Relaxed structures: Pm-3m ThRh3(110) on P63/mmc Ru(0001)

3 cells of ThRh3(110) on 11 of Ru(0001), with [1-11] along [5-4-10]; the film is strained by +2.0% and −4.3% in the plane and +1.5% along its normal. The learned potential PET-MAD placed the film on the substrate, for up to three pairs of terminations. DFT then relaxed up to 6 Å on each side of the interface, with the rest of the substrate held and the rest of the film rigid, and the same atoms of each slab alone.

The interface (36 Rh, 66 Ru and 12 Th atoms), relaxed in r2SCAN+rVV10:
114
Lattice="-1.3496 7.0126 0 -9.4471 -2.3375 0 0 0 35.84" pbc="T T F"
Ru -9.446 -0.78 6.601
Ru -6.747 -0.78 6.601
Ru -4.048 -0.78 6.601
Ru -8.097 1.557 6.601
Ru -5.398 1.557 6.601
Ru -2.698 1.557 6.601
Ru -9.446 3.895 6.601
Ru -6.747 3.895 6.601
Ru -4.048 3.895 6.601
Ru -1.349 3.895 6.601
Ru -2.698 6.232 6.601
Ru -8.097 -1.558 8.653
Ru -9.447 0.78 8.653
Ru -6.748 0.779 8.653
Ru -4.049 0.78 8.653
Ru -1.349 0.779 8.653
Ru -8.097 3.117 8.653
Ru -5.398 3.117 8.653
Ru -2.699 3.117 8.653
Ru -6.748 5.455 8.653
Ru -4.049 5.455 8.653
Ru -1.349 5.455 8.653
Ru -9.448 -0.78 10.805
Ru -6.749 -0.78 10.805
Ru -4.049 -0.78 10.805
Ru -8.098 1.557 10.805
Ru -5.399 1.557 10.805
Ru -2.7 1.557 10.805
Ru -9.448 3.895 10.805
Ru -6.749 3.895 10.805
Ru -4.049 3.895 10.805
Ru -1.35 3.895 10.805
Ru -2.7 6.232 10.805
Ru -8.092 -1.563 12.941
Ru -6.746 0.767 12.948
Ru -4.05 0.78 12.936
Ru -8.106 3.123 12.947
Ru -2.699 3.111 12.931
Ru -6.756 5.453 12.934
Ru -1.345 5.454 12.941
Ru -9.454 0.783 12.958
Ru -1.361 0.775 12.955
Ru -5.397 3.102 12.953
Ru -4.053 5.443 12.953
Ru -9.449 -0.788 15.041
Ru -4.045 -0.778 15.044
Ru -6.756 -0.789 15.107
Ru -5.407 1.533 15.088
Ru -8.083 1.575 15.051
Ru -2.7 1.568 15.097
Ru -9.471 3.904 15.103
Ru -6.734 3.896 15.058
Ru -4.052 3.866 15.071
Ru -1.375 3.915 15.077
Ru -2.698 6.227 15.051
Ru -9.475 0.846 17.06
Ru -1.362 0.821 17.131
Ru -8.121 3.144 17.145
Ru -6.67 5.388 17.133
Ru -4.082 5.468 17.084
Ru -8.149 -1.552 17.183
Ru -3.988 0.717 17.167
Ru -6.795 0.77 17.163
Ru -5.434 3.098 17.166
Ru -2.664 3.08 17.208
Ru -1.322 5.449 17.235
Rh -6.545 -1.097 19.227
Rh -4.234 4.036 19.229
Rh -3.182 6.456 19.241
Rh -5.429 1.302 19.253
Rh -0.607 2.137 19.26
Rh -9.072 2.225 19.282
Th -6.701 3.435 20.391
Rh -1.912 4.392 20.447
Rh -4.186 -0.936 20.465
Th -3.033 1.731 20.523
Th -10.177 4.705 20.472
Rh -7.748 0.587 20.656
Rh -6.555 -1.585 22.002
Rh -1.792 -0.41 22.002
Rh -5.418 1.239 22.016
Rh -0.681 2.254 22.019
Rh -8.974 2.712 22.028
Rh -4.31 3.879 21.98
Th -4.177 -0.982 23.437
Th -1.93 4.45 23.444
Rh -8.896 -2.169 23.475
Th -7.771 0.566 23.506
Rh -3.049 1.738 23.468
Rh -6.658 3.304 23.459
Rh -6.535 -1.577 24.914
Rh -1.813 -0.406 24.915
Rh -5.412 1.153 24.915
Rh -0.687 2.319 24.914
Rh -9.011 2.711 24.915
Rh -4.286 3.878 24.914
Th -8.896 -2.158 26.381
Rh -4.173 -0.991 26.403
Rh -7.772 0.568 26.403
Th -3.048 1.737 26.381
Th -6.646 3.296 26.381
Rh -1.923 4.463 26.403
Rh -6.519 -1.541 27.912
Rh -1.827 -0.445 27.904
Rh -5.426 1.113 27.904
Rh -0.67 2.355 27.912
Rh -9.024 2.671 27.904
Rh -4.269 3.913 27.912
Rh -8.898 -2.166 29.186
Rh -3.05 1.73 29.186
Rh -6.649 3.288 29.186
Th -4.168 -0.991 29.25
Th -7.766 0.567 29.25
Th -1.918 4.463 29.25

The strained slab of Pm-3m ThRh3(110) alone (36 Rh and 12 Th atoms), relaxed in r2SCAN+rVV10:
48
Lattice="-1.3496 7.0126 0 -9.4471 -2.3375 0 0 0 23.04" pbc="T T F"
Rh -6.5 -1.484 6.573
Rh -5.487 1.028 6.57
Rh -0.657 2.416 6.572
Rh -9.092 2.59 6.571
Rh -4.256 3.976 6.57
Rh -3.242 6.487 6.572
Th -8.921 -2.173 7.618
Th -3.074 1.724 7.615
Th -6.672 3.278 7.614
Rh -7.796 0.553 7.846
Rh -1.949 4.45 7.847
Rh -4.197 -1.005 7.853
Rh -1.814 -0.374 9.255
Rh -5.413 1.186 9.253
Rh -0.733 2.259 9.254
Rh -9.013 2.745 9.254
Rh -4.331 3.817 9.252
Rh -7.93 5.376 9.254
Rh -8.921 -2.173 10.673
Th -4.198 -1.004 10.698
Th -7.796 0.555 10.694
Rh -3.074 1.721 10.67
Rh -6.672 3.282 10.669
Th -1.948 4.449 10.695
Rh -6.559 -1.59 12.133
Rh -1.837 -0.419 12.134
Rh -5.436 1.14 12.134
Rh -0.711 2.306 12.133
Rh -9.035 2.698 12.134
Rh -4.31 3.865 12.133
Th -8.92 -2.171 13.6
Rh -4.197 -1.004 13.622
Rh -7.796 0.555 13.622
Th -3.072 1.724 13.6
Th -6.67 3.283 13.6
Rh -1.948 4.45 13.622
Rh -6.543 -1.554 15.131
Rh -1.851 -0.458 15.124
Rh -5.449 1.1 15.124
Rh -0.694 2.342 15.131
Rh -9.048 2.659 15.124
Rh -4.293 3.9 15.131
Rh -8.922 -2.179 16.405
Rh -3.074 1.717 16.405
Rh -6.673 3.275 16.405
Th -4.192 -1.004 16.47
Th -7.791 0.554 16.47
Th -1.942 4.45 16.47

The interface (36 Rh, 66 Ru and 12 Th atoms), relaxed in r2SCAN+rVV10:
114
Lattice="-1.3496 7.0126 0 -9.4471 -2.3375 0 0 0 38.4" pbc="T T F"
Ru -9.446 -0.78 7.573
Ru -6.747 -0.78 7.573
Ru -4.048 -0.78 7.573
Ru -8.097 1.557 7.573
Ru -5.398 1.557 7.573
Ru -2.698 1.557 7.573
Ru -9.446 3.895 7.573
Ru -6.747 3.895 7.573
Ru -4.048 3.895 7.573
Ru -1.349 3.895 7.573
Ru -2.698 6.232 7.573
Ru -8.097 -1.558 9.626
Ru -9.447 0.78 9.626
Ru -6.748 0.779 9.626
Ru -4.049 0.78 9.626
Ru -1.349 0.779 9.626
Ru -8.097 3.117 9.626
Ru -5.398 3.117 9.626
Ru -2.699 3.117 9.626
Ru -6.748 5.455 9.626
Ru -4.049 5.455 9.626
Ru -1.349 5.455 9.626
Ru -9.448 -0.78 11.777
Ru -6.749 -0.78 11.777
Ru -4.049 -0.78 11.777
Ru -8.098 1.557 11.777
Ru -5.399 1.557 11.777
Ru -2.7 1.557 11.777
Ru -9.448 3.895 11.777
Ru -6.749 3.895 11.777
Ru -4.049 3.895 11.777
Ru -1.35 3.895 11.777
Ru -2.7 6.232 11.777
Ru -8.093 -1.561 13.917
Ru -9.446 0.774 13.925
Ru -6.75 0.78 13.934
Ru -4.048 0.778 13.902
Ru -1.344 0.776 13.922
Ru -8.098 3.112 13.918
Ru -5.401 3.12 13.922
Ru -2.694 3.108 13.919
Ru -6.75 5.444 13.923
Ru -4.051 5.461 13.923
Ru -1.346 5.453 13.915
Ru -6.724 -0.771 16.05
Ru -4.058 -0.789 16.038
Ru -5.39 1.554 16.033
Ru -4.033 3.889 16.025
Ru -1.336 3.89 16.021
Ru -9.436 -0.779 16.053
Ru -2.697 1.54 16.063
Ru -8.101 1.551 16.056
Ru -9.427 3.896 16.064
Ru -6.76 3.889 16.051
Ru -2.684 6.239 16.051
Ru -8.046 -1.522 18.116
Ru -4.082 0.741 18.123
Ru -6.721 0.837 18.141
Ru -1.322 0.771 18.123
Ru -8.099 3.071 18.143
Ru -5.378 3.109 18.064
Ru -2.64 3.089 18.093
Ru -4.095 5.46 18.074
Ru -1.297 5.45 18.108
Ru -9.478 0.745 18.16
Ru -6.719 5.426 18.167
Rh -3.993 3.868 20.105
Rh -2.76 6.156 20.118
Rh -6.343 -0.544 20.298
Rh -8.253 1.092 20.367
Rh -1.285 3.957 20.398
Rh -5.298 5.95 20.903
Th -2.819 1.547 20.987
Th -6.484 3.092 20.961
Th -9.918 4.867 20.981
Rh -5.232 0.921 22.434
Rh -0.481 2.26 22.44
Rh -8.838 2.598 22.458
Rh -4.181 3.669 22.645
Rh -7.66 5.212 22.604
Rh -2.948 6.597 22.632
Th -7.587 0.441 23.907
Th -1.742 4.34 23.902
Rh -2.86 1.628 23.974
Rh -6.469 3.107 23.971
Rh -10.05 4.729 23.954
Th -5.322 5.909 24.007
Rh -5.212 1.042 25.434
Rh -0.489 2.211 25.434
Rh -8.811 2.6 25.434
Rh -4.088 3.77 25.434
Rh -7.687 5.328 25.434
Rh -2.963 6.496 25.434
Rh -7.575 0.461 26.906
Th -2.85 1.635 26.874
Th -6.449 3.193 26.874
Rh -1.726 4.357 26.906
Th -10.047 4.752 26.874
Rh -5.325 5.915 26.906
Rh -5.236 0.985 28.264
Rh -8.835 2.543 28.264
Rh -2.986 6.439 28.264
Rh -0.465 2.266 28.386
Rh -4.064 3.825 28.386
Rh -7.663 5.383 28.386
Rh -2.868 1.587 29.697
Rh -6.467 3.145 29.697
Rh -10.066 4.704 29.697
Th -7.655 0.305 29.987
Th -1.807 4.201 29.987
Th -5.406 5.759 29.987
Rh -1.59 -0.389 30.873
Rh -5.189 1.169 30.873
Rh -8.787 2.727 30.873

The strained slab of Pm-3m ThRh3(110) alone (36 Rh and 12 Th atoms), relaxed in r2SCAN+rVV10:
48
Lattice="-1.3496 7.0126 0 -9.4471 -2.3375 0 0 0 24" pbc="T T F"
Rh -4.084 3.829 6.528
Rh -2.917 6.329 6.5
Rh -6.349 0.114 7.287
Rh -8.752 0.657 7.26
Th -2.804 1.583 7.333
Th -6.397 3.039 7.528
Th -10.067 4.778 7.532
Rh -1.645 4.215 7.71
Rh -5.346 5.96 7.716
Rh -8.804 2.628 9.011
Rh -7.664 5.131 8.992
Rh -2.966 6.511 9.137
Rh -5.033 1.1 9.172
Rh -0.605 2.075 9.201
Rh -4.048 3.681 9.157
Th -7.537 0.401 10.437
Rh -6.455 3.123 10.482
Rh -10.008 4.699 10.485
Rh -2.827 1.578 10.553
Th -1.699 4.349 10.591
Th -5.315 5.836 10.584
Rh -5.173 1.016 12.02
Rh -0.451 2.185 12.02
Rh -8.772 2.574 12.02
Rh -4.05 3.744 12.02
Rh -7.648 5.302 12.02
Rh -2.924 6.47 12.02
Rh -7.536 0.435 13.491
Th -2.811 1.609 13.459
Th -6.41 3.167 13.459
Rh -1.688 4.331 13.491
Th -10.009 4.726 13.459
Rh -5.287 5.889 13.491
Rh -5.197 0.959 14.849
Rh -8.796 2.517 14.849
Rh -2.948 6.413 14.849
Rh -9.874 -0.097 14.971
Rh -4.025 3.799 14.971
Rh -7.624 5.357 14.971
Rh -2.829 1.561 16.282
Rh -6.428 3.119 16.282
Rh -10.027 4.678 16.282
Th -7.616 0.279 16.573
Th -1.768 4.175 16.573
Th -5.367 5.734 16.573
Rh -5.15 1.143 17.458
Rh -8.749 2.701 17.458
Rh -2.901 6.597 17.458

The interface (36 Rh, 66 Ru and 12 Th atoms), relaxed in r2SCAN+rVV10:
114
Lattice="-1.3496 7.0126 0 -9.4471 -2.3375 0 0 0 36" pbc="T T F"
Ru -9.446 -0.78 6.573
Ru -6.747 -0.78 6.573
Ru -4.048 -0.78 6.573
Ru -8.097 1.557 6.573
Ru -5.398 1.557 6.573
Ru -2.698 1.557 6.573
Ru -9.446 3.895 6.573
Ru -6.747 3.895 6.573
Ru -4.048 3.895 6.573
Ru -1.349 3.895 6.573
Ru -2.698 6.232 6.573
Ru -8.097 -1.558 8.625
Ru -9.447 0.78 8.625
Ru -6.748 0.779 8.625
Ru -4.049 0.78 8.625
Ru -1.349 0.779 8.625
Ru -8.097 3.117 8.625
Ru -5.398 3.117 8.625
Ru -2.699 3.117 8.625
Ru -6.748 5.455 8.625
Ru -4.049 5.455 8.625
Ru -1.349 5.455 8.625
Ru -9.448 -0.78 10.776
Ru -6.749 -0.78 10.776
Ru -4.049 -0.78 10.776
Ru -8.098 1.557 10.776
Ru -5.399 1.557 10.776
Ru -2.7 1.557 10.776
Ru -9.448 3.895 10.776
Ru -6.749 3.895 10.776
Ru -4.049 3.895 10.776
Ru -1.35 3.895 10.776
Ru -2.7 6.232 10.776
Ru -8.1 -1.566 12.924
Ru -9.446 0.785 12.926
Ru -6.759 0.782 12.919
Ru -4.043 0.775 12.913
Ru -1.35 0.781 12.913
Ru -8.092 3.113 12.904
Ru -5.405 3.121 12.93
Ru -2.699 3.11 12.924
Ru -1.353 5.444 12.926
Ru -6.746 5.45 12.926
Ru -4.054 5.462 12.915
Ru -9.446 -0.751 15.034
Ru -6.728 -0.796 14.998
Ru -5.388 1.554 15.021
Ru -4.031 3.905 15.016
Ru -2.694 6.246 15.027
Ru -4.072 -0.784 15.067
Ru -8.117 1.571 15.054
Ru -2.711 1.554 15.065
Ru -9.449 3.871 15.05
Ru -6.768 3.926 15.064
Ru -1.34 3.861 15.062
Ru -6.756 0.716 17.045
Ru -8.073 -1.517 17.056
Ru -4.121 0.799 17.132
Ru -1.268 0.778 17.077
Ru -8.095 3.107 17.125
Ru -5.342 3.192 17.055
Ru -1.406 5.408 17.099
Ru -4.058 5.455 17.073
Ru -2.736 3.103 17.151
Ru -9.355 0.753 17.281
Ru -6.753 5.43 17.364
Rh -7.306 -0.472 19.361
Rh -1.514 3.521 19.393
Rh -4.931 4.856 19.404
Th -2.536 0.684 19.56
Th -6.169 2.218 19.56
Th -9.72 3.82 19.561
Rh -4.918 0.02 20.819
Rh -9.617 -1.012 20.887
Rh -8.526 1.59 20.893
Rh -7.36 4.447 20.877
Rh -3.78 2.853 20.951
Rh -2.67 5.523 20.957
Rh -2.559 0.68 22.343
Rh -6.157 2.236 22.349
Th -7.264 -0.487 22.424
Th -1.418 3.406 22.421
Rh -9.725 3.801 22.356
Th -5.032 4.97 22.433
Rh -9.646 -1.093 23.853
Rh -4.899 0.119 23.851
Rh -8.498 1.668 23.856
Rh -3.796 2.81 23.86
Rh -7.396 4.364 23.858
Rh -2.649 5.567 23.858
Rh -7.272 -0.488 25.316
Th -2.548 0.679 25.316
Th -6.147 2.238 25.316
Rh -1.424 3.408 25.316
Th -9.746 3.796 25.316
Rh -5.023 4.966 25.316
Rh -9.619 -1.031 26.743
Rh -4.928 0.054 26.74
Rh -8.527 1.613 26.74
Rh -3.771 2.865 26.743
Rh -7.37 4.423 26.743
Rh -2.679 5.508 26.74
Rh -2.547 0.68 28.162
Rh -6.146 2.238 28.162
Rh -9.745 3.797 28.162
Th -7.274 -0.494 28.423
Th -1.426 3.402 28.423
Th -5.025 4.961 28.423
Rh -4.856 0.233 29.434
Rh -0.237 1.115 29.44
Rh -8.455 1.791 29.434
Rh -3.836 2.674 29.44
Rh -7.435 4.232 29.44
Rh -2.607 5.687 29.434

The strained slab of Pm-3m ThRh3(110) alone (36 Rh and 12 Th atoms), relaxed in r2SCAN+rVV10:
48
Lattice="-1.3496 7.0126 0 -9.4471 -2.3375 0 0 0 23.04" pbc="T T F"
Rh -7.266 -0.485 6.647
Th -2.541 0.685 6.569
Th -6.14 2.243 6.569
Rh -1.417 3.411 6.647
Th -9.739 3.802 6.569
Rh -5.016 4.969 6.647
Rh -9.634 -1.086 7.897
Rh -4.896 0.117 7.896
Rh -8.495 1.675 7.896
Rh -3.786 2.81 7.897
Rh -7.385 4.368 7.897
Rh -2.647 5.571 7.896
Th -7.265 -0.485 9.449
Rh -2.542 0.684 9.36
Rh -6.141 2.242 9.36
Th -1.417 3.411 9.449
Rh -9.739 3.801 9.36
Th -5.016 4.97 9.449
Rh -9.643 -1.089 10.899
Rh -4.886 0.121 10.898
Rh -8.485 1.679 10.898
Rh -3.795 2.806 10.899
Rh -7.394 4.365 10.899
Rh -2.637 5.575 10.898
Rh -7.265 -0.484 12.346
Th -2.541 0.684 12.346
Th -6.14 2.242 12.346
Rh -1.417 3.412 12.346
Th -9.739 3.801 12.346
Rh -5.016 4.971 12.346
Rh -9.612 -1.026 13.773
Rh -4.921 0.059 13.77
Rh -8.52 1.617 13.77
Rh -3.764 2.87 13.773
Rh -7.363 4.428 13.773
Rh -2.671 5.513 13.77
Rh -2.54 0.685 15.192
Rh -6.139 2.243 15.192
Rh -9.738 3.801 15.192
Th -7.267 -0.489 15.453
Th -1.419 3.407 15.453
Th -5.018 4.965 15.453
Rh -4.849 0.237 16.464
Rh -0.23 1.12 16.47
Rh -8.448 1.795 16.464
Rh -3.828 2.678 16.47
Rh -7.427 4.237 16.47
Rh -2.599 5.691 16.464
